Relaxed surfaces of Sr7Mn4O15 (P21/c)

Miller indices refer to the conventional cell with roughly a = 6.8 Å, b = 9.6 Å, c = 10.4 Å, beta = 91.9°. A slab's termination, or an adsorbate's site, needn't be the most stable one. Unless it was free, the lattice is the bulk crystal's, which may come from another functional.

A (122) slab (32 Mn, 120 O and 56 Sr atoms, net moment 2 μB), relaxed in r2SCAN+U with the first 90 atoms held:
208
Lattice="14.1569 0 0 6.2271 15.4932 0 0 0 29.5873" pbc="T T F"
O 4.879 7.032 12.314
O 11.951 9.827 12.323
Sr 15.763 12.342 12.306
O 8.456 14.885 12.406
Mn 2.508 1.194 12.494
O 2.7 3.203 12.524
O 12.355 7.105 12.468
O 6.706 0.512 12.57
Sr 9.882 5.727 12.735
O 9.874 8.319 12.659
Sr 2.769 5.71 12.767
Mn 10.032 10.305 12.875
O 13.437 13.274 12.856
Mn 16.965 15.27 12.944
O 14.434 4.359 13.063
Sr 17.625 9.181 13.104
O 10.434 12.088 13.096
O 6.117 13.15 13.085
O 0.782 1.581 13.249
O 7.4 6.574 13.232
O 7.905 3.796 13.418
O 8.292 10.498 13.396
O 18.132 11.56 13.385
Sr 10.941 14.466 13.378
Mn 11.6 8.377 13.537
O 15.129 10.374 13.626
Mn 18.534 13.343 13.606
Sr 5.412 2.445 13.714
Sr 12.457 2.428 13.747
O 18.691 15.329 13.822
O 15.632 7.643 13.912
O 9.984 1.049 14.013
O 5.481 4.952 13.957
Mn 5.674 6.961 13.987
O 5.953 8.762 14.076
O 3.302 1.122 14.167
Sr 12.803 11.305 14.175
O 16.615 13.82 14.158
O 13.162 8.699 14.483
Mn 7.285 5.055 14.609
Sr 13.592 6.047 14.624
O 10.689 9.822 14.614
Sr 6.249 11.096 14.616
O 4.01 7.113 14.794
O 11.089 7.113 14.794
Sr 7.124 14.859 14.794
Sr 14.202 14.859 14.794
Sr 1.771 3.129 14.972
O 11.488 4.403 14.974
Sr 8.585 8.178 14.963
Mn 14.893 9.17 14.978
O 9.016 5.526 15.105
O 5.562 0.405 15.429
Sr 9.374 2.92 15.412
O 18.875 13.103 15.42
O 16.224 5.463 15.512
Mn 16.504 7.264 15.6
O 16.696 9.273 15.63
O 12.194 13.176 15.574
O 6.545 6.582 15.675
Sr 9.721 11.797 15.841
O 9.713 14.389 15.765
Sr 16.765 11.78 15.873
Mn 3.643 0.882 15.981
O 7.048 3.851 15.962
Mn 10.577 5.848 16.05
O 4.046 2.665 16.202
O 13.885 3.727 16.191
O 14.272 10.429 16.169
Sr 17.463 15.252 16.21
O 7.238 12.644 16.338
O 14.778 7.651 16.355
O 1.904 1.075 16.502
O 11.743 2.137 16.491
Sr 4.553 5.044 16.484
O 7.744 9.866 16.524
Mn 11.439 14.448 16.643
O 8.74 0.951 16.732
Mn 12.145 3.92 16.712
Sr 5.251 8.515 16.82
O 12.303 5.906 16.928
Sr 12.295 8.498 16.853
O 15.471 13.713 17.018
O 9.822 7.12 17.119
O 5.32 11.022 17.063
Mn 5.512 13.031 17.093
O 19.949 14.833 17.181
Sr 6.415 1.883 17.281
O 10.227 4.398 17.264
O 3.141 7.193 17.273
O 6.537 12.133 7.642
O 8.381 9.978 8.091
Sr 5.847 9.641 8.373
Sr 7.312 2.365 8.82
Sr 8.405 6.76 8.753
O 3.906 7.969 8.804
O 11.071 10.174 8.949
O 17.93 10.728 8.891
Mn 7.331 12.406 9.027
O 4.982 1.226 9.196
O 11.747 3.75 9.224
Sr 15.974 6.375 9.229
O 9.028 12.669 9.168
O 12.193 0.853 9.404
Mn 9.452 10.142 9.375
O 8.237 4.49 9.483
O 9.794 2.221 9.639
Mn 10.063 4.167 9.827
Sr 9.426 15.099 9.843
Sr 16.263 15.166 9.762
O 6.382 7.258 9.933
O 13.913 7.258 9.933
Mn 17.364 9.422 9.92
O 10.378 5.957 9.999
O 9.208 8.537 9.977
O 6.695 13.696 9.958
O 7.519 0.445 10.137
Sr 3.621 3.133 10.213
O 4.178 5.522 10.246
O 6.928 11.108 10.158
Mn 11.658 2.241 10.32
Sr 11.577 8.073 10.304
O 14.238 13.169 10.369
Mn 4.558 7.31 10.456
O 15.448 4.379 10.555
Sr 11.927 11.996 10.667
Mn 5.803 0.884 10.849
O 1.705 1.553 10.815
Sr 13.031 5.154 10.849
O 4.782 9.292 10.833
Sr 18.868 11.915 10.85
O 11.742 14.411 10.883
O 6.183 2.721 10.995
O 16.846 7.735 11.006
O 16.382 10.379 11.032
O 9.587 10.798 11.05
Sr 13.714 0.087 11.318
O 13.279 2.66 11.299
Sr 6.455 5.085 11.392
O 10.639 3.782 11.51
Mn 13.638 14.459 11.463
O 4.187 1.1 11.727
Sr 7.314 8.79 11.741
O 11.209 1.093 11.753
Mn 15.045 3.111 11.822
Sr 14.54 8.623 11.828
Sr 8.154 12.568 11.937
O 17.862 13.86 11.855
Sr 8.714 1.988 11.985
O 15.387 14.938 11.994
O 12.994 14.738 17.624
O 4.299 0.392 17.713
Sr 13.999 1.691 17.725
Sr 7.743 5.575 17.744
Mn 7.121 11.136 17.722
Sr 14.934 5.52 17.785
Sr 13.629 12.112 17.792
O 10.916 13.147 17.826
O 18.028 13.186 17.812
O 11.277 10.396 18.012
Sr 15.768 9.206 18.123
Sr 8.454 14.331 18.14
Mn 14.767 15.185 18.126
O 8.812 11.626 18.293
O 5.433 6.532 18.492
O 16.173 11.501 18.456
O 12.243 3.662 18.611
Sr 10.176 2.12 18.729
O 5.864 3.723 18.748
Sr 9.156 8.894 18.688
O 16.656 15.305 18.688
Sr 3.133 2.282 18.776
O 3.267 4.892 18.831
O 6.364 12.659 18.836
Mn 16.406 13.308 18.81
Mn 3.503 6.924 19.109
O 7.913 0.992 19.238
O 14.927 3.528 19.175
Sr 10.975 5.927 19.198
O 6.868 9.985 19.23
Mn 10.498 11.977 19.151
O 3.965 8.686 19.286
O 13.639 9.617 19.275
Sr 18.437 11.139 19.382
O 14.693 13.756 19.434
O 1.294 0.513 19.595
Mn 5.004 4.953 19.649
O 8.292 6.855 19.687
O 15.882 7.066 19.658
O 11.569 8.208 19.719
Mn 11.919 10.003 19.652
Sr 19.002 14.783 19.67
O 12.2 11.904 19.874
Sr 12.358 14.446 19.92
Mn 13.388 3.64 20.109
O 13.121 1.748 20.176
O 9.808 13.274 20.192
O 13.247 5.483 20.259
Sr 6.243 7.84 20.339
O 10.156 10.515 20.34
O 17.412 13.11 20.32
Sr 8.036 11.779 20.608
Sr 13.801 7.67 20.697
Mn 0.891 1.831 20.844
O 4.239 6.279 20.79
O 2.615 2.459 21.095
Sr 2.036 4.757 21.094
O 14.267 3.412 21.697

A (10-2) slab (24 Mn, 90 O and 42 Sr atoms), relaxed in r2SCAN+U:
156
Lattice="9.6292 0 0 0 16.8719 0 0 0 28.0051" pbc="T T F"
O 3.609 1.663 8.007
Sr 1.459 2.73 7.991
O 8.649 3.985 8.047
O 1.205 10.099 8.007
Sr 3.356 11.166 7.991
O 5.795 12.421 8.047
O 1.36 0.366 8.06
O 3.454 8.802 8.06
Sr 6.556 5.408 8.169
Sr 7.888 13.844 8.169
Mn 2.949 0.254 8.895
Mn 1.866 8.69 8.895
Mn 8.037 2.809 9.266
Mn 6.407 11.245 9.266
O 7.093 1.294 9.529
O 4.699 5.63 9.504
O 7.35 9.73 9.529
O 0.115 14.066 9.504
O 2.282 4.256 9.552
O 7.305 6.996 9.564
O 2.533 12.692 9.552
O 7.138 15.432 9.564
O 2.28 6.936 9.657
O 0.057 8.28 9.697
O 2.534 15.372 9.657
O 4.758 16.716 9.697
Sr 0.134 5.765 9.796
Sr 4.681 14.201 9.796
Sr 4.718 2.538 9.936
Sr 4.783 8.197 9.934
Sr 0.096 10.974 9.936
Sr 0.031 16.633 9.934
O 9.455 2.489 10.221
O 7.005 3.901 10.17
O 4.989 10.925 10.221
O 7.439 12.337 10.17
O 2.463 1.152 10.374
O 2.351 9.588 10.374
Mn 3.17 5.531 10.453
Mn 1.645 13.967 10.453
Mn 8.079 8.291 10.571
Mn 6.365 16.727 10.571
O 3.971 4.215 11.715
O 0.844 12.651 11.715
Sr 1.752 2.94 11.752
Sr 6.248 5.717 11.765
O 8.701 6.958 11.832
O 6.542 8.356 11.847
Sr 3.063 11.376 11.752
Sr 8.196 14.153 11.765
O 5.743 15.394 11.832
O 7.902 16.792 11.847
O 1.664 5.452 11.935
O 3.869 6.818 11.924
O 3.151 13.888 11.935
O 0.945 15.254 11.924
O 5.613 1.119 12.028
O 8.831 9.555 12.028
Sr 1.466 8.016 12.101
Sr 3.348 16.452 12.101
Sr 7.849 2.371 12.278
Sr 6.595 10.807 12.278
Mn 3.206 5.437 13.067
Mn 1.608 13.872 13.067
Mn 8.011 8.208 13.19
Mn 6.433 16.644 13.19
O 2.398 1.295 13.686
O 0.148 2.762 13.716
O 7.136 4.154 13.69
O 2.417 9.731 13.686
O 4.667 11.198 13.716
O 7.308 12.59 13.69
Sr 4.804 2.666 13.983
O 2.579 3.937 14.015
Sr 0 5.378 14.001
O 4.814 5.378 14.002
O 7.05 6.82 13.988
Sr 4.825 8.09 14.02
Sr 0.011 11.102 13.983
O 2.236 12.373 14.015
O 0 13.814 14.002
Sr 4.814 13.814 14.001
O 7.394 15.256 13.988
Sr 9.618 16.526 14.02
O 7.211 1.025 14.317
O 2.494 6.603 14.313
O 9.482 7.994 14.287
O 7.233 9.461 14.317
O 2.32 15.039 14.313
O 4.962 16.429 14.287
Mn 1.619 2.548 14.813
Mn 3.196 10.984 14.813
Mn 6.423 5.32 14.936
Mn 8.021 13.756 14.936
Sr 1.78 8.386 15.726
Sr 3.035 16.822 15.726
Sr 8.163 2.741 15.903
Sr 6.281 11.177 15.903
O 0.798 1.202 15.974
O 4.016 9.638 15.974
O 5.76 3.939 16.079
O 7.966 5.304 16.067
O 8.684 12.375 16.079
O 6.478 13.74 16.067
O 3.087 2.401 16.156
O 0.929 3.799 16.17
Sr 3.381 5.039 16.238
O 1.727 10.837 16.156
O 3.886 12.235 16.17
Sr 1.434 13.475 16.238
O 5.659 6.542 16.288
Sr 7.879 7.816 16.252
O 8.785 14.978 16.288
Sr 6.565 16.252 16.252
Mn 1.55 2.465 17.432
Mn 3.265 10.901 17.432
O 7.278 1.168 17.629
Mn 6.459 5.226 17.55
O 7.166 9.604 17.629
Mn 7.984 13.662 17.55
O 2.624 6.855 17.833
O 0.175 8.271 17.783
O 2.19 15.291 17.833
O 4.64 16.707 17.783
Sr 4.845 2.56 18.071
Sr 4.911 8.218 18.067
Sr 9.598 10.996 18.071
Sr 9.533 16.654 18.067
Sr 9.495 4.99 18.208
Sr 4.949 13.426 18.208
O 9.571 2.476 18.305
O 7.348 3.82 18.346
O 4.872 10.912 18.305
O 7.096 12.256 18.346
O 2.323 3.761 18.439
O 2.491 12.197 18.439
O 2.277 1.026 18.474
O 4.93 5.128 18.499
O 7.349 6.5 18.45
O 2.537 9.462 18.474
O 9.514 13.564 18.499
O 7.095 14.936 18.45
Mn 1.593 7.948 18.737
Mn 3.222 16.384 18.737
Mn 7.762 2.066 19.107
Mn 6.682 10.501 19.107
Sr 3.073 5.349 19.834
Sr 1.742 13.784 19.834
O 6.174 1.954 19.943
O 8.27 10.39 19.943
O 8.423 0.657 19.995
O 0.98 6.77 19.956
Sr 8.171 8.025 20.013
O 6.021 9.093 19.995
O 3.835 15.206 19.956
Sr 6.273 16.461 20.013

A (110) slab (16 Mn, 60 O and 28 Sr atoms, net moment 2 μB), relaxed in r2SCAN+U with the first 37 atoms held:
104
Lattice="10.3777 0 0 -0.22 11.7982 0 0 0 26.0735" pbc="T T F"
O 0.836 11.122 10.935
O 9.337 1.054 10.998
Mn 5.754 2.336 10.987
O 7.526 3.119 11.006
Mn 2.015 6.366 11.091
O 6.693 0.686 11.298
O 3.54 10.615 11.274
Sr 4.501 8.37 11.508
Sr 8.268 10.518 11.487
Mn 0.566 1.016 11.921
O 3.693 5.91 11.905
O 1.866 7.947 12.024
O 7.055 7.989 11.994
Sr 2.891 3.351 12.148
Sr 9.69 7.363 12.222
Sr 6.638 5.188 12.292
O 0.989 5.422 12.271
O 2.338 0.774 12.666
O 0.242 2.577 12.81
O 5.43 2.656 12.754
Sr 4.969 0.01 13.266
O 10.158 0.01 13.266
Sr 8.08 1.774 13.264
Sr 1.638 10.043 13.268
O 9.476 9.241 13.723
O 4.287 9.162 13.778
O 7.38 11.043 13.866
Sr 3.08 6.629 14.24
Sr 0.028 4.455 14.311
O 8.729 6.395 14.261
Sr 6.827 8.467 14.384
O 2.663 3.828 14.538
O 7.852 3.87 14.509
O 6.025 5.907 14.627
Mn 9.152 10.801 14.611
Sr 1.449 1.3 15.045
Sr 5.217 3.447 15.024
Sr 1.633 6.077 7.897
Sr 5.217 7.414 7.919
O -0.041 8.079 7.851
Sr 8.214 9.477 7.91
O 4.306 5.152 8.106
O 9.769 5.306 8.264
O 7.636 7.128 8.267
Sr 0.21 0.647 8.848
O 8.986 2.487 8.785
Sr 3.63 2.703 8.773
Sr 7.311 4.432 8.768
O 2.59 11.758 8.917
Mn 9.418 6.914 9.004
O 7.957 11.629 8.987
O 6.23 1.976 9.066
Sr 5.204 11.36 9.394
O 3.234 7.206 9.572
O 6.175 9.059 9.553
Sr 1.543 9.157 9.693
Mn 7.921 1.499 9.867
O 2.373 4.74 9.931
Mn 4.138 5.512 9.952
O 0.608 6.853 10.007
O 5.778 6.406 10.118
O 8.865 8.571 10.055
Mn 7.228 7.607 10.213
O 1.523 1.874 10.433
O 4.938 3.933 10.433
Sr 10.175 3.919 10.548
O 8.384 6.048 10.492
O 4.165 1.428 10.701
Mn 2.721 0.258 10.768
O 3.091 11.152 15.176
O 6.232 1.233 15.363
Mn 7.66 5.49 15.488
O 2.224 8.69 15.455
Mn 3.953 9.483 15.545
O 0.391 10.742 15.467
O 8.925 0.696 15.592
O 1.158 5.995 15.932
O 5.597 10.373 15.882
Mn 7.015 11.567 15.851
O 4.738 7.852 15.959
Sr 9.867 7.982 16.077
O 8.25 9.994 16.084
O 0.783 3.29 16.344
O 3.856 5.382 16.312
Mn 2.507 4.008 16.367
O 7.284 7.088 16.507
O 3.499 2.577 16.622
O 9.146 4.856 16.636
Mn 5.484 6.233 16.647
Mn 1.811 10.288 16.644
Sr 8.009 2.678 16.806
O 6.496 4.636 16.781
Sr 4.376 0.47 17.211
Mn 0.361 5.236 17.335
O 1.854 0.1 17.416
O 3.489 9.801 17.416
O 7.232 0.141 17.639
O 0.737 9.358 17.725
Sr 9.669 11.324 17.727
Sr 2.701 7.301 17.751
Sr 6.168 8.934 17.768
O 1.841 4.673 18.066
O 0.038 6.603 18.191
O 5.125 6.833 18.28

A (031) slab (32 Mn, 120 O and 56 Sr atoms, net moment 1.8 μB), relaxed in r2SCAN+U with the first 98 atoms held:
208
Lattice="6.8208 0 0 1.004 32.5729 0 0 0 29.6332" pbc="T T F"
O 7.286 16.906 11.923
Sr 3.411 3.034 12.033
O 2.673 15.559 12.148
O 5.717 7.116 12.167
Sr 2.477 12.51 12.241
O 5.55 1.737 12.329
Sr 2.979 28.811 12.288
O 6.227 20.334 12.416
Mn 2.494 22.837 12.405
Sr 0.917 0.271 12.523
O 5.6 4.453 12.496
Mn 2.327 17.423 12.453
O 1.095 3.098 12.71
O 4.713 10.397 12.734
Sr 1.084 5.796 12.835
O 5.319 29.551 12.858
O 1.723 19.094 13.005
Mn 0.876 15.385 13.051
O 4.005 17.735 13.143
Mn 1.043 20.818 13.062
O 7.453 22.71 13.134
O 5.215 26.789 13.074
Sr 6.988 9.224 13.283
Sr 7.49 25.511 13.283
O 3.15 0.713 13.424
O 7.527 28.312 13.433
Mn 6.279 3.063 13.516
O 2.945 24.232 13.493
Mn 7.116 30.204 13.505
O 6.437 31.927 13.562
Sr 6.071 12.652 13.732
O 2.841 21.471 13.709
O 2.443 8.051 13.833
O 6.06 15.351 13.857
Sr 6.238 18.178 14.044
Mn 4.828 1.026 14.114
O 1.556 13.996 14.071
O 1.606 16.711 14.238
Mn 5.665 28.185 14.162
O 1.932 30.688 14.151
Sr 4.679 5.939 14.326
Sr 5.181 22.211 14.278
O 4.482 2.89 14.419
O 1.438 11.332 14.4
Sr 3.744 15.415 14.534
O 6.69 1.543 14.644
O 3.838 12.796 14.725
Sr 4.248 31.017 14.745
O 6.821 4.27 14.817
O 7.323 20.556 14.817
Sr 3.577 10.095 14.888
O 3.987 28.316 14.908
O 6.951 6.997 14.989
Sr 4.081 25.698 15.099
O 2.339 5.65 15.214
O 6.386 29.78 15.234
Sr 2.142 2.601 15.307
Sr 2.644 18.902 15.355
O 6.219 24.402 15.395
Mn 1.992 7.514 15.519
O 5.893 10.425 15.482
Mn 2.16 12.928 15.471
Sr 1.586 22.935 15.59
O 6.269 27.117 15.562
O 4.378 0.489 15.801
O 1.765 25.762 15.776
O 4.984 19.642 15.924
Sr 1.754 28.46 15.902
Mn 0.541 5.477 16.117
O 1.388 9.186 16.071
Mn 0.709 10.909 16.128
O 4.88 16.88 16.14
O 3.67 7.827 16.209
O 7.119 12.801 16.2
Sr 7.155 15.602 16.35
Sr 7.657 31.888 16.35
O 7.192 18.403 16.499
O 3.82 23.377 16.491
O 2.61 14.324 16.559
Mn 6.781 20.295 16.571
O 6.102 22.018 16.628
Mn 6.949 25.727 16.583
Sr 5.736 2.744 16.798
O 2.506 11.562 16.775
O 5.725 5.442 16.923
O 3.112 30.715 16.899
O 1.221 4.087 17.137
Sr 5.904 8.269 17.11
Mn 5.33 18.276 17.229
O 1.597 20.779 17.217
Mn 5.498 23.69 17.18
O 1.271 6.802 17.304
Sr 4.846 12.302 17.345
Sr 5.348 28.603 17.393
O 1.104 1.423 17.466
O 5.151 25.554 17.485
Sr 3.409 5.506 17.6
O 7.36 24.207 17.711
O 3.46 27.877 7.735
Sr 5.261 26.348 8.308
O 2.152 31.576 8.412
Sr 4.181 30.071 8.56
O 3.508 0.084 8.817
O 0.586 7.789 8.782
O 7.63 26.869 8.885
Sr 3.898 12.707 8.97
O 3.016 25.593 9.146
O 5.982 11.705 9.293
Mn 2.665 27.47 9.278
O 5.951 14.561 9.427
Mn 1.989 0.216 9.468
Sr 2.366 6.108 9.463
O 6.452 30.346 9.493
Sr 1.1 10.047 9.562
O 1.607 13.159 9.679
O 4.687 6.899 9.822
O 2.14 29.174 9.823
Sr 1.377 15.5 9.916
Mn 1.255 25.377 9.919
Mn 1.291 30.871 9.942
O 4.467 4.144 10.056
O 6.777 0.117 10.22
O 1.942 1.777 10.174
O 6.223 24.968 10.241
O 4.341 27.717 10.151
Mn 6.52 7.499 10.335
Sr 6.586 2.954 10.377
O 6.924 5.613 10.397
O 3.46 10.764 10.351
Mn 6.638 13.028 10.375
O 5.82 9.302 10.541
O 2.709 17.951 10.703
Sr 0.653 19.088 10.66
O 3.229 31.524 10.716
Sr 6.489 22.727 10.843
Sr 6.651 28.256 10.922
Mn 5.195 10.907 11.027
Mn 5.006 5.553 11.064
O 1.816 23.895 11.066
O 1.292 8.04 11.177
Sr 5.623 32.086 11.172
O 4.847 12.933 11.277
O 1.708 21.163 11.331
Sr 4.009 25.401 11.381
O 1.87 26.714 11.399
Sr 5.047 15.555 11.466
O 7.037 11.525 11.564
Sr 3.645 8.35 11.663
O 7.187 14.238 11.743
O 3.307 5.682 11.841
Sr 3.853 20.036 11.837
O 4.234 22.609 11.789
O 7.721 30.443 11.78
O 3.498 2.84 17.815
O 3.583 18.525 17.842
Sr 3.957 21.01 17.794
O 6.91 10.666 17.862
O 7.462 26.874 17.897
Sr 3.181 0.224 18.07
Sr 2.781 25.459 18.133
O 7.591 29.59 18.077
Sr 3.805 15.724 18.199
O 6.119 19.953 18.301
O 2.965 28.192 18.343
Sr 2.184 9.111 18.438
O 5.861 14.394 18.399
O 5.926 17.203 18.544
Mn 1.743 3.008 18.56
Mn 2.616 30.191 18.612
Sr 1.181 12.953 18.689
O 1.41 15.783 18.706
O 4.582 9.552 18.898
Sr 1.293 18.196 18.935
Sr 7.141 21.944 18.98
O 5.127 23.201 18.984
O 1.912 31.789 19.137
O 6.698 2.936 19.323
Sr 0.28 5.806 19.3
Mn 1.2 28.038 19.253
O 4.345 30.324 19.295
O 5.329 0.548 19.4
Mn 0.333 1.059 19.393
O 6.86 8.408 19.417
O 3.45 13.426 19.486
O 2.343 4.386 19.594
O 4.855 6.699 19.576
Mn 6.505 10.263 19.683
Mn 6.607 15.771 19.726
Sr 6.424 25.555 19.677
O 5.623 11.924 19.813
O 2.118 1.666 19.861
O 6.23 27.956 19.973
Sr 6.657 30.803 20.047
Sr 4.265 2.813 20.119
O 1.331 10.794 20.147
Mn 4.788 8.326 20.179
O 1.908 26.537 20.189
Mn 5.128 13.705 20.313
O 1.857 29.371 20.353
O 4.816 15.562 20.475
Sr 3.894 28.29 20.64
O 6.997 14.233 20.69
O 3.25 8.46 20.785
O 0.687 16.896 20.854
Sr 3.597 11.114 21.059
O 5.618 9.53 21.218
Sr 2.447 15.018 21.268
O 4.303 13.317 21.857

A (012) slab (24 Mn, 90 O and 42 Sr atoms), relaxed in r2SCAN+U with the first 56 atoms held:
156
Lattice="6.8208 0 0 0.3347 21.874 0 0 0 28.8983" pbc="T T F"
O 1.054 3.706 11.998
Sr 1.084 20.894 12.066
O 6.653 6.019 12.266
Sr 6.821 16.956 12.266
O 5.433 8.331 12.534
Sr 5.736 13.017 12.466
O 6.617 1.387 12.76
Mn 1.658 2.127 12.776
O 5.6 19.698 12.765
Sr 4.344 0.167 13.03
O 3.336 2.833 13.049
O 3.503 13.816 13.074
O 4.378 10.709 13.335
O 2.275 16.191 13.311
Sr 5.569 3.78 13.382
Sr 3.411 18.362 13.43
Mn 1.825 14.432 13.513
O 4.315 6.143 13.697
Mn 6.112 7.062 13.701
Sr 1.975 5.216 13.809
O 0.928 7.86 13.822
O 2.004 0.583 13.865
O 1.104 12.543 13.868
O 1.095 18.882 13.868
Sr 3.244 8.512 14.015
O 6.784 14.853 14.123
O 0.936 2.87 14.549
Sr 6.653 10.257 14.549
O 5.55 17.645 14.55
Mn 6.279 19.422 14.467
O 6.821 21.194 14.549
Mn 0.207 1.093 14.631
O 6.523 5.662 14.975
Sr 3.242 12.003 15.083
O 5.391 1.633 15.23
O 5.383 7.972 15.23
O 4.482 19.931 15.233
O 5.558 12.655 15.276
Sr 4.511 15.299 15.289
Mn 0.374 13.453 15.397
O 2.171 14.372 15.401
Mn 4.661 6.083 15.585
Sr 3.075 2.153 15.668
Sr 0.917 16.735 15.716
O 4.211 4.324 15.787
O 2.108 9.806 15.763
O 2.983 6.699 16.025
O 3.15 17.682 16.049
Sr 2.142 20.348 16.069
O 0.886 0.817 16.333
Mn 4.828 18.388 16.322
O 6.69 19.128 16.338
Sr 0.75 7.498 16.632
O 1.054 12.184 16.564
Sr 6.486 3.559 16.832
O 6.653 14.496 16.832
O 0.435 19.003 7.957
Sr 6.785 8.646 8.057
O 5.472 11.003 8.146
O 3.782 15.919 8.139
O 6.064 21.565 8.069
O 0.269 14.811 8.167
Mn 2.126 15.284 8.235
Sr 5.499 4.206 8.255
O 2.155 7.698 8.438
Sr 4.969 13.525 8.52
O 3.553 5.448 8.653
Sr 5.839 17.133 8.877
Mn 6.643 20.258 8.942
O 4.57 2.21 8.968
Mn 1.917 6.014 9.023
Sr 3.348 9.846 8.971
O 4.737 19.444 9.131
O 1.084 4.192 9.239
Sr 3.45 0.007 9.25
O 1.045 10.277 9.373
O 2.478 13.847 9.378
O 1.421 21.021 9.367
O 6.8 6.425 9.461
Sr 2.391 18.652 9.524
Mn 6.22 10.96 9.838
Sr 6.652 1.381 9.912
O 5.489 9.123 10.01
O 6.786 12.705 10.004
Mn 0.61 14.481 10.027
O 1.355 16.275 9.95
Sr 3.189 3.414 10.477
O 6.867 18.947 10.536
O 4.452 11.44 10.647
O 5.763 15.038 10.557
O 5.52 4.3 10.717
O 5.739 21.287 10.672
Mn 0.363 4.985 10.812
O 2.145 5.983 10.828
Sr 4.562 6.769 10.796
Mn 5.058 19.474 10.994
Sr 3.437 15.507 11.148
O 2.105 1.295 11.207
O 4.508 17.674 11.19
Sr 0.872 8.31 11.274
Sr 2.093 11.917 11.447
O 3.134 9.184 11.454
O 3.349 20.079 11.458
Mn 4.825 9.922 11.766
O 6.644 10.649 11.793
O 1.202 14.232 11.763
Sr 5.675 21.477 16.988
O 5.474 16.862 17.13
O 5.275 6.262 17.335
O 6.662 9.822 17.295
Mn 1.647 10.566 17.361
Sr 4.394 8.694 17.648
O 3.349 11.281 17.643
O 3.109 0.407 17.658
O 1.985 2.792 17.937
Sr 3.097 5.013 17.928
O 4.365 19.259 17.9
Mn 1.413 1.033 18.097
Sr 5.622 12.189 18.078
O 4.325 14.686 18.205
Mn 6.148 15.535 18.28
O 2.032 9.008 18.436
Sr 1.966 13.614 18.436
O 0.981 16.301 18.373
O 1.005 21.018 18.449
O 0.766 5.413 18.505
Sr 3.304 17.063 18.627
O 6.434 1.536 18.698
Sr 6.662 18.668 18.904
O 5.209 4.125 19.078
Mn 5.91 5.997 19.055
O 6.519 7.713 19.101
O 0.996 11.278 19.081
Mn 0.224 9.558 19.333
Sr 4.028 1.88 19.507
O 5.379 10.068 19.617
O 6.495 14.198 19.565
O 4.025 6.482 19.782
O 5.47 16.449 19.828
Sr 3.103 20.405 19.882
O 5.403 21.444 19.935
O 1.731 0.975 19.966
Mn 4.549 14.548 20
Mn 7.137 21.807 19.958
Sr 0.736 3.409 20.109
Sr 3.113 10.697 20.23
O 4.059 12.887 20.153
O 1.882 18.309 20.153
Sr 1.571 7.005 20.501
O 2.984 15.226 20.459
Mn 4.468 5.009 20.828
O 2.941 4.09 20.853
O 6.299 5.562 20.904
O 1.081 9.292 20.873
Sr 0.939 16.174 20.894
O 0.904 20.798 21.165
